Relaxed point defects in Sb16Se21S3 (P-1)

Each is one defect in a periodic cell, named by the atoms that it adds and removes. Nearby atoms may have rearranged, and its site needn't be the most stable one. Unless it was free, the lattice is the bulk crystal's, which may come from another functional.

One interstitial Ni atom (NiS6Sb32Se42, charge +2, atomic moments summing to 1.7 μB), relaxed in r2SCAN+rVV10:
81
Lattice="14.0461 -0.0598 -0.0015 -5.0119 13.1232 -0.0068 4.5357 6.5214 11.9805" pbc="T T T"
Sb 10.256 1.467 0.226
Sb -1.452 4.803 0.284
Sb 3.215 11.228 0.313
Sb 0.963 7.936 0.351
S 3.075 1.725 0.635
Se 5.235 4.977 0.669
Se 7.538 8.254 0.709
Se 9.969 11.566 0.783
Se 10.368 3.797 1.481
Se 1.005 10.375 1.506
Se 3.151 13.632 1.545
Se -1.353 7.177 1.569
Sb 2.6 4.475 1.739
Sb 13.862 1.466 1.765
Sb 4.855 7.722 1.773
Sb 7.12 10.946 1.752
Ni -2.971 13.485 2.152
Se 4.515 10.393 2.506
Se 6.548 13.663 2.523
Se 13.83 3.946 2.568
Se 2.197 7.067 2.55
Se 5.702 1.913 3.396
Se -1.593 11.81 3.405
Se 7.91 5.231 3.463
S 10.205 8.415 3.638
Sb 8.276 2.574 4.213
Sb 1.106 12.34 4.247
Se -2.885 14.999 4.23
Sb 10.506 5.826 4.277
Sb 12.718 8.877 4.301
Se 4.376 5.194 4.478
Se 6.664 8.497 4.47
Se 8.924 11.743 4.493
Se 10.996 3.094 5.335
Se 1.466 9.622 5.282
Se 3.768 12.912 5.277
S 13.085 6.486 5.397
Sb -0.568 15.868 5.534
Sb 11.18 12.603 5.602
Sb 6.642 6.091 5.651
Sb 8.939 9.313 5.666
Sb 14.03 3.441 6.366
Sb 2.305 6.676 6.364
Sb 4.494 10.007 6.366
Sb 6.799 13.231 6.362
S 0.286 12.922 6.492
Se 11.92 9.753 6.628
Se 2.356 16.23 6.596
Se 9.621 6.404 6.651
Se 16.318 4.208 7.539
Se 9.075 14.164 7.484
Se 4.481 7.581 7.572
Se 6.742 10.839 7.584
Sb 2.807 13.459 7.637
Sb 12.341 7.009 7.713
Sb 0.668 10.292 7.661
Sb 5.108 16.759 7.711
S 3.165 10.9 8.352
Se 14.979 7.573 8.463
Se 5.459 14.123 8.483
Se 7.733 17.467 8.463
Se 7.096 6.155 9.485
Se 9.283 9.416 9.516
Se 11.532 12.749 9.483
Se -0.194 16.094 9.552
Sb 8.943 12.132 10.248
Sb 6.729 8.795 10.334
Sb 11.236 15.522 10.316
Se 10.656 6.136 10.42
Se 12.8 9.407 10.446
Se 15.085 12.722 10.434
Se 3.341 15.964 10.447
Sb -0.477 18.713 10.359
Se 3.843 8.429 11.286
Se 6.2 11.535 11.361
Se 8.484 14.835 11.372
S 10.949 18.025 11.445
Sb 12.816 11.856 11.614
Sb 3.432 18.35 11.602
Sb 10.574 8.511 11.677
Sb 1.131 15.143 11.716

One interstitial Ni atom (NiS6Sb32Se42, charge +4), relaxed in r2SCAN+rVV10:
81
Lattice="14.0461 -0.0598 -0.0015 -5.0119 13.1232 -0.0068 4.5357 6.5214 11.9805" pbc="T T T"
Sb 10.389 1.301 0.355
Sb -1.42 4.726 0.358
Sb 0.765 7.834 0.425
Sb 3.13 11.105 0.359
S 2.875 1.747 0.464
Se 5.202 4.883 0.585
Se 9.719 11.494 0.735
Se 7.37 8.115 0.758
Sb 2.76 4.126 1.025
Se 10.436 3.713 1.542
Se -1.524 7.088 1.64
Se 0.888 10.237 1.571
Se 3.137 13.563 1.557
Sb 14.195 1.093 1.782
Sb 4.654 7.691 1.835
Sb 7.092 10.821 1.793
Se 6.679 13.56 2.535
Se 13.912 3.818 2.621
Se 4.39 10.289 2.567
Se 1.994 6.926 2.679
Ni 2.065 4.594 3.264
Se 7.946 5.283 3.374
Se -1.486 11.957 3.395
Se 5.721 2.001 3.524
S 10.25 8.611 3.61
Sb 8.328 2.651 4.237
Sb 1.156 12.456 4.244
Se 2.158 2.472 4.284
Se 4.1 5.178 4.337
Sb 10.603 6.003 4.3
Sb 12.749 9.167 4.262
Se 6.708 8.606 4.468
Se 9.036 11.939 4.496
Se 1.478 9.711 5.33
Se 3.851 13.043 5.315
Se 11.045 3.315 5.36
S 13.005 6.67 5.47
Sb 6.948 6.211 5.584
Sb 8.956 9.491 5.603
Sb 11.364 12.504 5.613
Sb -0.639 16.04 5.642
Sb 4.506 10.122 6.341
Sb 6.886 13.412 6.333
Sb 14.137 3.555 6.429
Sb 2.314 6.797 6.432
S 0.398 12.993 6.543
Se 9.44 6.615 6.604
Se 11.871 10.038 6.611
Se 2.464 16.34 6.638
Se 4.517 7.7 7.546
Se 6.773 11.01 7.516
Se 9.116 14.301 7.545
Se 16.382 4.346 7.644
Sb 0.764 10.531 7.682
Sb 2.919 13.621 7.668
Sb 5.11 16.856 7.743
Sb 12.558 7.014 7.873
S 3.233 11.017 8.359
Se 5.549 14.283 8.496
Se 15.043 7.666 8.562
Se 7.804 17.571 8.57
Se 9.282 9.304 9.437
Se 11.564 12.654 9.495
Se 6.949 6.039 9.553
Se -0.353 15.961 9.575
Sb 9.018 11.978 10.04
Sb 6.617 8.684 10.061
Sb -0.743 18.614 10.34
Sb 11.073 15.394 10.374
Se 10.528 6.002 10.458
Se 12.801 9.285 10.457
Se 15.088 12.617 10.465
Se 3.229 15.885 10.515
Se 6.105 11.524 10.993
Se 3.906 8.286 11.36
Se 8.323 14.721 11.42
S 10.798 17.905 11.504
Sb 12.898 11.685 11.617
Sb 10.612 8.374 11.657
Sb 15 15.024 11.723
Sb 3.319 18.247 11.675

One interstitial Ni atom (NiS6Sb32Se42, charge +1, atomic moments summing to 0.9 μB), loosely relaxed in r2SCAN+rVV10:
81
Lattice="14.0461 -0.0598 -0.0015 -5.0119 13.1232 -0.0068 4.5357 6.5214 11.9805" pbc="T T T"
Sb 10.405 1.267 0.329
Sb -1.436 4.634 0.326
Sb 0.787 7.873 0.347
Sb 3.105 11.113 0.317
S 2.896 1.503 0.593
Se 5.321 4.863 0.7
Se 7.425 8.118 0.689
Se 9.717 11.395 0.666
Ni 4.509 2.755 1.389
Se 10.401 3.658 1.529
Se 0.874 10.269 1.533
Se 3.096 13.561 1.482
Se -1.456 7.015 1.571
Sb 7.039 10.83 1.741
Sb 14.258 0.985 1.775
Sb 2.381 4.398 1.816
Sb 4.716 7.676 1.824
Se 13.884 3.688 2.533
Se 4.38 10.306 2.522
Se 6.65 13.515 2.507
Se 2.066 7.002 2.557
Se 5.638 2.096 3.397
Se 7.997 5.363 3.466
Se -1.548 11.903 3.481
S 10.279 8.583 3.619
Sb 8.37 2.743 4.183
Sb 1.059 12.437 4.202
Sb 10.664 6.002 4.302
Sb 12.791 9.145 4.269
Se -2.886 15.231 4.449
Se 4.409 5.36 4.489
Se 6.736 8.618 4.458
Se 8.995 11.885 4.468
Se 11.02 3.244 5.309
Se 1.506 9.79 5.273
Se 3.857 13.029 5.281
S 13.153 6.576 5.426
Sb 6.717 6.217 5.641
Sb 9.012 9.438 5.639
Sb 11.206 12.762 5.639
Sb -0.607 16.072 5.606
Sb 14.141 3.5 6.37
Sb 2.365 6.815 6.365
Sb 4.542 10.158 6.353
Sb 6.829 13.368 6.35
S 0.344 13.062 6.469
Se 9.679 6.563 6.641
Se 12 9.842 6.646
Se 2.431 16.355 6.553
Se 16.358 4.377 7.589
Se 4.547 7.716 7.56
Se 6.791 10.986 7.558
Sb 2.872 13.618 7.608
Se 9.104 14.255 7.554
Sb 12.426 7.114 7.716
Sb 0.72 10.456 7.665
Sb 5.18 16.892 7.72
S 3.228 11.037 8.33
Se 15.049 7.719 8.456
Se 5.513 14.264 8.48
Se 7.776 17.546 8.479
Se 6.928 6.036 9.494
Se 9.254 9.304 9.469
Se 11.502 12.627 9.492
Se -0.325 15.912 9.493
Sb 6.659 8.711 10.278
Sb 8.913 11.929 10.258
Sb 11.102 15.296 10.298
Sb -0.708 18.572 10.276
Se 10.479 5.981 10.446
Se 12.819 9.327 10.437
Se 15.079 12.57 10.403
Se 3.235 15.892 10.462
Se 3.93 8.196 11.367
Se 6.194 11.418 11.363
Se 8.389 14.687 11.402
S 10.772 17.902 11.46
Sb 10.637 8.356 11.591
Sb 12.82 11.731 11.628
Sb 15.051 14.951 11.628
Sb 3.194 18.31 11.656

One interstitial Ni atom (NiS6Sb32Se42, charge +3, atomic moments summing to 0.9 μB), relaxed in r2SCAN+rVV10:
81
Lattice="14.0461 -0.0598 -0.0015 -5.0119 13.1232 -0.0068 4.5357 6.5214 11.9805" pbc="T T T"
Sb 10.248 1.502 0.197
Sb -1.441 4.812 0.285
Sb 3.231 11.236 0.311
Sb 0.993 7.93 0.364
S 3.076 1.698 0.65
Se 5.256 4.978 0.667
Se 7.56 8.268 0.73
Se 9.999 11.634 0.835
Se 10.378 3.813 1.477
Se 1.036 10.374 1.515
Se -1.329 7.169 1.602
Se 3.202 13.632 1.563
Sb 13.858 1.493 1.706
Sb 2.642 4.468 1.729
Sb 4.874 7.724 1.78
Sb 7.107 10.943 1.765
Ni -3.071 13.497 2.181
Se 4.522 10.392 2.517
Se 6.595 13.68 2.517
Se 13.859 3.929 2.572
Se 2.225 7.053 2.558
Se 5.703 1.888 3.347
Se -1.646 11.879 3.328
Se 7.886 5.235 3.453
S 10.182 8.41 3.653
Se -2.969 14.929 4.147
Sb 8.264 2.582 4.202
Sb 10.467 5.83 4.264
Sb 12.675 8.874 4.32
Sb 1.115 12.33 4.258
Se 4.376 5.165 4.488
Se 6.642 8.497 4.479
Se 8.898 11.709 4.517
Se 10.965 3.085 5.323
Se 1.455 9.613 5.285
Se 3.734 12.907 5.258
S 13.062 6.521 5.374
Sb -0.495 15.824 5.507
Sb 11.165 12.582 5.59
Sb 6.633 6.091 5.653
Sb 8.903 9.301 5.697
Sb 14.019 3.423 6.36
Sb 2.297 6.653 6.363
Sb 4.493 9.981 6.366
Sb 6.799 13.208 6.359
S 0.273 12.915 6.489
Se 11.888 9.782 6.637
Se 2.262 16.232 6.568
Se 9.605 6.386 6.654
Se 16.296 4.183 7.537
Se 9.068 14.153 7.475
Se 4.466 7.563 7.58
Se 6.734 10.824 7.596
Sb 2.802 13.452 7.639
Sb 12.318 7.043 7.703
Sb 0.665 10.271 7.666
Sb 5.121 16.755 7.707
S 3.153 10.902 8.344
Se 7.711 17.484 8.434
Se 14.962 7.556 8.467
Se 5.454 14.11 8.475
Se 7.119 6.146 9.491
Se 9.305 9.413 9.519
Se 11.549 12.767 9.488
Se -0.17 16.137 9.6
Sb 8.958 12.153 10.249
Sb 6.767 8.794 10.336
Sb 11.262 15.551 10.335
Se 10.686 6.13 10.432
Se 15.104 12.746 10.445
Sb -0.453 18.75 10.367
Se 12.807 9.416 10.46
Se 3.368 15.948 10.458
Se 3.842 8.465 11.247
Se 6.228 11.532 11.359
Se 8.497 14.831 11.377
S 10.972 18.04 11.452
Sb 12.819 11.878 11.619
Sb 3.459 18.34 11.612
Sb 10.572 8.511 11.681
Sb 1.181 15.131 11.745

One interstitial Ni atom (NiS12Sb64Se84), relaxed in r2SCAN+rVV10:
161
Lattice="9.0341 13.0634 -0.0082 -9.5104 6.5812 11.982 9.5476 -6.6018 11.9873" pbc="T T T"
Sb 7.044 10.838 1.731
Sb 0.226 1.063 1.775
Sb 4.721 7.661 1.811
Sb 2.478 4.335 1.885
Se 4.39 10.294 2.53
Se 6.664 13.518 2.517
Se -0.174 3.717 2.551
Se 2.101 7.04 2.581
Se 2.162 2.092 4.459
Se 4.453 5.354 4.492
Se 6.782 8.612 4.455
Se 9.034 11.874 4.47
Se 1.56 9.741 5.321
Se 3.874 13.03 5.319
Se -2.947 3.285 5.361
S -0.84 6.609 5.46
Sb 4.422 2.951 5.617
Sb 6.739 6.22 5.647
Sb 9.047 9.431 5.638
Sb 2.201 -0.304 5.653
Sb 0.076 3.583 6.365
Sb 2.337 6.818 6.362
Sb 4.537 10.15 6.352
Sb 6.842 13.368 6.354
S 5.371 -0.072 6.492
Se 7.468 3.226 6.57
Se 9.712 6.547 6.657
Se 12.029 9.834 6.657
Se 0.078 1.196 7.532
Se 4.546 7.703 7.526
Se 6.804 10.973 7.54
Sb 7.891 0.491 7.622
Se 2.339 4.415 7.564
Sb 5.754 -2.67 7.681
Sb 10.215 3.757 7.74
Sb 12.45 7.112 7.73
Sb -1.582 7.164 7.748
Sb 0.747 10.431 7.702
Sb 2.894 13.609 7.661
Sb -3.807 3.823 7.77
S 8.259 -2.092 8.347
S 3.261 11.016 8.36
Se 10.545 1.127 8.497
Se 12.818 4.416 8.485
Se -1.198 4.482 8.527
Se 1.039 7.743 8.501
Se 15.075 7.708 8.472
Se 5.552 14.249 8.511
Se 2.454 -0.446 9.441
Se 4.707 2.78 9.469
Se 6.931 6.064 9.466
Se 9.201 9.312 9.453
Sb 6.565 8.735 10.249
Sb 8.887 11.973 10.213
Sb 2.088 2.232 10.287
Sb 4.322 5.429 10.262
Se 6.002 -0.509 10.424
Se -3.581 5.983 10.437
Se 10.497 6.024 10.431
Se 12.728 9.27 10.449
Se -1.195 9.405 10.43
Se 1.026 12.63 10.408
Se 8.247 2.788 10.466
Se 3.23 15.879 10.457
Se 3.874 8.186 11.335
Se 6.141 11.467 11.323
Se 8.932 -4.928 11.371
Se 11.229 -1.712 11.439
Se -0.636 1.648 11.372
Se 13.404 1.574 11.398
S 1.751 4.824 11.445
S 15.788 4.778 11.457
Sb 3.729 -1.355 11.602
Sb 5.997 1.891 11.639
Sb 8.248 5.188 11.623
Sb -3.417 8.399 11.634
Sb 10.49 8.433 11.624
Sb -1.235 11.776 11.619
Sb 1.005 15.007 11.624
Sb -5.819 5.23 11.658
Sb 8.14 -1.987 12.342
Sb 12.664 4.545 12.318
Sb -1.379 4.576 12.332
Sb 14.921 7.789 12.329
Sb 0.885 7.85 12.327
Sb 3.121 11.14 12.329
Sb 10.389 1.266 12.369
Sb 5.375 14.383 12.363
S 7.365 8.202 12.515
Se 2.975 1.558 12.641
Se 5.245 4.843 12.629
S -6.594 8.098 12.571
Se 9.748 11.371 12.593
Se 0.208 17.975 12.641
Se -4.191 11.44 12.665
Se -2.066 14.706 12.66
Ni -4.983 9.332 13.346
Se 5.876 -2.876 13.497
Se -3.61 3.746 13.529
Se 10.424 3.709 13.499
Se -1.354 6.989 13.522
Se 12.67 6.952 13.514
Se 0.88 10.237 13.514
Se 8.122 0.414 13.558
Se 3.112 13.535 13.556
Sb 2.549 4.292 13.715
Sb 4.794 7.599 13.704
Sb 7.021 10.793 13.68
Sb 0.226 1.053 13.755
Se -0.087 3.711 14.51
Se 2.19 6.962 14.492
Se 4.407 10.245 14.499
Se 6.66 13.471 14.519
Se -3.871 8.663 15.343
Se 3.541 -1.214 15.466
Se -6.023 5.341 15.475
Se 8.057 5.286 15.478
Se 10.292 8.549 15.454
Se -1.48 11.938 15.452
S 5.835 2.017 15.619
S 0.805 15.149 15.598
Sb -3.417 5.912 16.188
Sb 10.68 5.863 16.23
Sb 12.904 9.211 16.204
Sb -1.158 9.312 16.15
Sb 6.201 -0.578 16.317
Sb 8.346 2.596 16.275
Sb 1.188 12.563 16.3
Sb 3.314 15.712 16.26
Se 2.292 2.061 16.442
Se 6.758 8.613 16.412
Se 4.547 5.331 16.458
Se 9.009 11.835 16.458
Se -2.962 3.228 17.277
Se -0.639 6.493 17.274
Se 1.54 9.81 17.304
S 3.69 13.13 17.422
Sb 2.249 -0.334 17.628
Sb 4.556 2.885 17.631
Sb 6.754 6.22 17.622
Sb 9.015 9.442 17.615
Sb 0.046 3.612 18.332
Sb 2.343 6.811 18.334
Sb 4.624 10.086 18.33
Sb 6.89 13.332 18.333
S 9.936 6.421 18.518
Se 12.045 9.744 18.608
Se 5.224 0 18.656
Se 7.544 3.287 18.654
Se 0.051 1.164 19.52
Se 2.296 4.43 19.545
Se 4.615 7.71 19.512
Se 6.854 10.945 19.545
Se 2.433 -0.496 21.476
Se 4.756 2.754 21.464
Se 6.999 6.08 21.459
Se 9.225 9.311 21.467
Sb 4.409 5.377 22.24
Sb 2.157 2.182 22.275
Sb 6.611 8.75 22.281
Sb 8.853 11.97 22.256
